Relaxed structures: I4/mmm Ba3In2O6(001) on Pnma SrZrO3(010)

2 cells of Ba3In2O6(001) on 1 of SrZrO3(010), with [110] along [001]; the film is strained by −1.8% and −2.5% in the plane and +1.7% along its normal. The learned potential PET-MAD placed the film on the substrate, for up to three pairs of terminations. DFT then relaxed up to 6 Å on each side of the interface, with the rest of the substrate held and the rest of the film rigid, and the same atoms of each slab alone.

The interface (18 Ba, 12 In, 66 O, 10 Sr and 10 Zr atoms), relaxed in r2SCAN+rVV10:
116
Lattice="5.782 0 0 0 5.8258 0 0 0 64.8" pbc="T T F"
O 3.272 2.736 6.875
O 5.402 5.648 6.874
Sr 3.007 0.238 7.019
Sr 5.671 3.154 7.023
O 1.163 1.737 8.621
O 1.73 4.651 8.62
Zr 0.014 0.02 8.875
Zr 2.879 2.931 8.875
O 4.058 1.171 9.176
O 4.616 4.085 9.177
O 0.414 0.118 10.971
Sr 5.761 2.729 10.986
O 2.478 3.032 10.972
Sr 2.914 5.641 10.985
O 4.118 1.238 12.697
O 4.555 4.151 12.697
Zr 0 0 13.01
Zr 2.891 2.913 13.01
O 1.227 1.675 13.323
O 1.664 4.588 13.323
Sr 2.855 0.178 15.06
O 3.312 2.806 15.06
Sr 0.036 3.091 15.06
O 5.361 5.718 15.06
O 1.227 1.675 16.798
O 1.664 4.588 16.798
Zr 0 0 17.111
Zr 2.891 2.913 17.111
O 4.118 1.238 17.424
O 4.555 4.151 17.424
O 0.42 0.107 19.162
Sr 5.746 2.735 19.162
O 2.47 3.02 19.162
Sr 2.927 5.648 19.162
O 4.12 1.24 20.895
O 4.553 4.153 20.895
Zr 2.887 2.912 21.207
Zr 0.003 5.825 21.207
O 1.224 1.678 21.526
O 1.665 4.59 21.527
Sr 2.862 0.179 23.276
O 3.3 2.804 23.256
Sr 0.027 3.091 23.276
O 5.371 5.72 23.256
O 1.246 1.655 25.032
O 1.645 4.568 25.03
Zr 5.769 0.02 25.294
Zr 2.902 2.934 25.294
O 4.115 1.234 25.538
O 4.559 4.145 25.535
O 0.238 0.005 27.389
O 2.651 2.923 27.388
Ba 5.729 2.868 27.533
Ba 2.941 5.783 27.534
In 2.846 2.885 29.468
In 0.042 5.797 29.468
O 4.337 1.431 29.706
O 4.333 4.344 29.713
O 1.451 1.422 29.988
O 1.437 4.335 29.992
Ba 5.758 2.881 31.68
Ba 2.909 5.794 31.681
O 1.444 1.424 33.509
O 4.332 1.425 33.511
O 1.441 4.338 33.511
O 4.335 4.337 33.509
In 2.888 2.882 33.936
In 5.779 5.795 33.936
Ba 5.778 2.883 35.703
Ba 2.887 5.796 35.703
O 2.886 2.882 36.034
O 5.777 5.795 36.034
O 5.777 2.879 38.284
O 2.886 5.792 38.284
Ba 2.887 2.883 38.615
Ba 5.778 5.796 38.615
In 5.777 2.881 40.382
In 2.886 5.794 40.382
O 1.442 1.425 40.808
O 4.333 1.424 40.809
O 1.442 4.337 40.809
O 4.333 4.338 40.808
Ba 2.886 2.881 42.638
Ba 5.777 5.794 42.638
O 1.441 1.425 44.47
O 4.335 1.424 44.469
O 1.444 4.337 44.469
O 4.332 4.338 44.47
In 5.779 2.882 44.895
In 2.888 5.795 44.895
Ba 2.887 2.883 46.662
Ba 5.778 5.796 46.662
O 5.777 2.882 46.994
O 2.886 5.795 46.994
O 2.886 2.879 49.243
O 5.777 5.792 49.243
Ba 5.778 2.883 49.574
Ba 2.887 5.796 49.574
In 2.886 2.881 51.341
In 5.777 5.794 51.341
O 1.442 1.424 51.768
O 4.333 1.425 51.767
O 1.442 4.338 51.767
O 4.333 4.337 51.768
Ba 5.777 2.881 53.603
Ba 2.886 5.794 53.603
O 1.445 1.427 55.437
O 4.332 1.425 55.434
O 1.441 4.338 55.434
O 4.336 4.34 55.437
In 2.89 2.884 55.865
In 5.781 5.797 55.865
Ba 0.001 2.882 57.634
Ba 2.892 5.795 57.634
O 2.89 2.887 57.938
O 5.781 5.8 57.938

The strained slab of I4/mmm Ba3In2O6(001) alone (18 Ba, 12 In and 36 O atoms), relaxed in r2SCAN+rVV10:
66
Lattice="5.782 0 0 0 5.8258 0 0 0 44.8" pbc="T T F"
O 2.888 2.885 7.1
O 5.779 5.798 7.1
Ba 5.779 2.888 7.404
Ba 2.888 5.801 7.404
In 2.888 2.886 9.174
In 5.779 5.799 9.174
O 1.444 1.428 9.603
O 4.331 1.427 9.604
O 1.44 4.34 9.604
O 4.335 4.34 9.603
Ba 5.776 2.884 11.435
Ba 2.885 5.797 11.435
O 1.442 1.426 13.271
O 4.329 1.427 13.272
O 1.438 4.34 13.272
O 4.333 4.339 13.271
In 2.885 2.885 13.697
In 5.776 5.797 13.697
Ba 5.775 2.886 15.464
Ba 2.884 5.799 15.464
O 2.883 2.884 15.796
O 5.774 5.797 15.796
O 5.775 2.882 18.045
O 2.884 5.795 18.045
Ba 2.884 2.885 18.376
Ba 5.775 5.798 18.376
In 5.775 2.884 20.143
In 2.884 5.796 20.143
O 1.439 1.428 20.569
O 4.331 1.426 20.57
O 1.44 4.339 20.57
O 4.33 4.341 20.569
Ba 2.884 2.884 22.4
Ba 5.775 5.797 22.4
O 1.438 1.427 24.231
O 4.333 1.426 24.23
O 1.442 4.339 24.23
O 4.329 4.34 24.231
In 5.776 2.885 24.657
In 2.885 5.797 24.657
Ba 2.884 2.886 26.423
Ba 5.775 5.799 26.423
O 5.774 2.884 26.755
O 2.883 5.797 26.755
O 2.884 2.882 29.005
O 5.775 5.795 29.005
Ba 5.775 2.885 29.335
Ba 2.884 5.798 29.335
In 2.884 2.884 31.102
In 5.775 5.796 31.102
O 1.44 1.426 31.529
O 4.33 1.428 31.529
O 1.439 4.341 31.529
O 4.331 4.339 31.529
Ba 5.774 2.884 33.365
Ba 2.883 5.796 33.365
O 1.442 1.429 35.198
O 4.33 1.427 35.195
O 1.439 4.34 35.195
O 4.333 4.342 35.198
In 2.888 2.886 35.627
In 5.779 5.8 35.627
Ba 5.78 2.885 37.395
Ba 2.889 5.798 37.395
O 2.887 2.889 37.7
O 5.778 5.802 37.7

The interface (18 Ba, 12 In, 66 O, 10 Sr and 10 Zr atoms), relaxed in r2SCAN+rVV10:
116
Lattice="5.782 0 0 0 5.8258 0 0 0 64.8" pbc="T T F"
O 4.189 1.306 6.661
O 4.484 4.22 6.656
Zr 5.714 0.023 6.934
Zr 2.957 2.938 6.934
O 1.35 1.535 7.157
O 1.542 4.449 7.158
Sr 2.829 0.134 8.777
Sr 0.061 3.045 8.776
O 3.302 2.832 8.887
O 5.373 5.742 8.887
O 1.225 1.672 10.614
O 1.665 4.585 10.615
Zr 2.884 2.901 10.945
Zr 0.005 5.813 10.946
O 4.118 1.238 11.245
O 4.555 4.151 11.245
O 0.42 0.107 12.982
Sr 5.746 2.735 12.982
O 2.47 3.02 12.982
Sr 2.927 5.648 12.982
O 4.118 1.238 14.72
O 4.555 4.151 14.72
Zr 0 0 15.033
Zr 2.891 2.913 15.033
O 1.227 1.675 15.346
O 1.664 4.588 15.346
Sr 2.855 0.178 17.084
O 3.312 2.806 17.084
Sr 0.036 3.091 17.084
O 5.361 5.718 17.084
O 1.227 1.675 18.822
O 1.664 4.588 18.822
Zr 0 0 19.135
Zr 2.891 2.913 19.135
O 4.118 1.238 19.448
O 4.555 4.151 19.448
O 0.414 0.107 21.179
Sr 5.753 2.734 21.17
O 2.476 3.018 21.179
Sr 2.919 5.647 21.171
O 4.116 1.234 22.959
O 4.556 4.147 22.958
Zr 0.013 0.005 23.252
Zr 2.877 2.918 23.252
O 1.215 1.686 23.5
O 1.676 4.599 23.498
Sr 2.96 0.164 25.128
Sr 5.712 3.08 25.129
O 3.22 2.806 25.303
O 5.453 5.714 25.303
O 2.783 0.058 27.548
O 0.107 2.967 27.548
Ba 5.765 0.073 27.869
Ba 2.909 2.982 27.87
In 2.87 0.068 29.638
In 0.021 2.981 29.638
O 4.336 1.526 30.003
O 4.338 4.438 30.005
O 1.448 1.526 30.122
O 1.444 4.439 30.122
Ba 5.772 0.07 31.891
Ba 2.899 2.983 31.891
O 1.443 1.526 33.72
O 4.337 1.525 33.719
O 1.446 4.438 33.719
O 4.334 4.439 33.72
In 2.89 0.071 34.145
In 5.781 2.984 34.145
Ba 5.78 0.072 35.912
Ba 2.889 2.985 35.912
O 2.888 0.07 36.244
O 5.779 2.983 36.244
O 5.78 0.068 38.493
O 2.889 2.981 38.493
Ba 2.889 0.072 38.824
Ba 5.78 2.985 38.824
In 5.78 0.07 40.591
In 2.889 2.983 40.591
O 1.445 1.525 41.018
O 4.335 1.527 41.017
O 1.444 4.44 41.017
O 4.336 4.438 41.018
Ba 2.889 0.07 42.848
Ba 5.779 2.983 42.848
O 1.446 1.525 44.678
O 4.334 1.526 44.679
O 1.443 4.439 44.679
O 4.337 4.438 44.678
In 5.781 0.071 45.104
In 2.89 2.984 45.104
Ba 2.889 0.072 46.871
Ba 5.78 2.985 46.871
O 5.779 0.07 47.203
O 2.888 2.983 47.203
O 2.889 0.068 49.452
O 5.78 2.981 49.452
Ba 5.78 0.072 49.783
Ba 2.889 2.985 49.783
In 2.889 0.07 51.55
In 5.78 2.983 51.55
O 1.444 1.527 51.977
O 4.336 1.525 51.977
O 1.445 4.438 51.977
O 4.335 4.44 51.977
Ba 5.779 0.07 53.813
Ba 2.888 2.983 53.813
O 1.443 1.526 55.643
O 4.338 1.528 55.646
O 1.447 4.441 55.646
O 4.335 4.439 55.643
In 2.893 0.073 56.075
In 0.002 2.986 56.075
Ba 0.003 0.071 57.843
Ba 2.894 2.984 57.843
O 2.892 0.075 58.148
O 0.001 2.988 58.148
